Relaxed surfaces of K3Sn8Rh9In3 (Pmm2)

Miller indices refer to the conventional cell with roughly a = 4.5 Å, b = 4.5 Å, c = 26.8 Å. A slab's termination, or an adsorbate's site, needn't be the most stable one. Unless it was free, the lattice is the bulk crystal's, which may come from another functional.

A (001) slab (3 In, 3 K, 9 Rh and 8 Sn atoms), relaxed in r2SCAN+rVV10 with the first 17 atoms held:
23
Lattice="4.4271 0 0 0 4.439 0 0 0 39.0696" pbc="T T F"
Rh 2.214 0 13.588
Rh 0 2.219 13.589
Sn 2.214 2.219 15.101
Sn 0 0 15.217
Rh 2.214 0 16.77
Rh 0 2.219 16.774
In 0 0 18.546
In 2.214 2.219 18.515
Rh 2.214 0 20.249
Rh 0 2.219 20.24
In 0 0 21.891
Sn 2.214 2.219 21.883
Rh 2.214 0 23.564
Rh 0 2.219 23.63
Sn 0 0 25.243
Sn 2.214 2.219 25.271
Rh 2.214 0 26.713
K 0 0 7.654
K 2.214 2.219 10.725
Sn 0 0 11.979
Sn 0 0 28.431
Sn 2.214 2.219 28.437
K 0 2.219 31.279

A (012) slab (9 In, 9 K, 27 Rh and 24 Sn atoms), relaxed in r2SCAN+rVV10 with the first 40 atoms held:
69
Lattice="4.439 0 0 0 28.9198 0 0 0 31.1367" pbc="T T F"
Sn 0 0.286 11.995
Rh 0 20.654 12.42
Rh 2.219 27.673 12.488
Sn 0 12.19 12.817
Sn 2.219 19.099 12.92
Sn 0 26.122 12.986
Rh 0 17.499 13.435
Rh 2.219 24.64 13.463
K 2.219 2.113 13.732
K 2.219 9.466 13.693
Sn 2.219 15.874 13.957
In 0 22.953 14.005
Rh 0 14.501 14.398
Rh 2.219 21.341 14.524
Rh 0 28.351 14.595
K 0 5.638 14.924
Sn 2.219 12.856 14.928
In 0 19.769 15.03
Sn 2.219 26.911 15.058
Rh 2.219 18.114 15.562
Rh 0 25.322 15.569
Sn 0 16.578 16.056
In 2.219 23.66 16.103
Sn 0 1.642 16.209
Rh 0 22.01 16.634
Rh 2.219 0.108 16.702
Sn 0 13.545 17.031
Sn 2.219 20.454 17.134
Sn 0 27.478 17.201
Rh 0 18.854 17.649
Rh 2.219 25.996 17.677
K 2.219 3.469 17.947
K 2.219 10.822 17.907
Sn 2.219 17.229 18.172
In 0 24.309 18.22
Rh 0 15.857 18.613
Rh 2.219 22.696 18.738
Rh 0 0.786 18.809
K 0 6.993 19.138
Sn 2.219 14.211 19.142
Sn 0 27.037 7.695
Rh 2.219 25.84 8.426
Sn 0 24.2 8.53
K 2.219 0.334 9.267
Rh 2.219 23.109 9.476
In 0 21.339 9.646
In 0 18.279 10.494
Rh 2.219 19.963 10.467
Rh 0 26.895 10.458
K 0 4.238 10.718
Sn 2.219 25.436 10.897
Rh 0 23.889 11.435
Rh 2.219 16.913 11.514
Sn 0 15.257 11.615
In 2.219 22.233 11.936
In 0 21.246 19.215
Sn 2.219 28.372 19.491
Rh 2.219 19.577 19.663
Rh 0 26.596 19.656
Sn 0 18.151 20.246
In 2.219 25.233 20.523
Rh 0 23.474 20.736
Sn 0 15.255 21.371
Sn 2.219 22.201 21.527
Rh 0 20.541 21.698
K 2.219 12.703 22.412
Sn 2.219 19.232 22.542
Rh 0 17.728 22.723
Sn 2.219 16.24 23.308
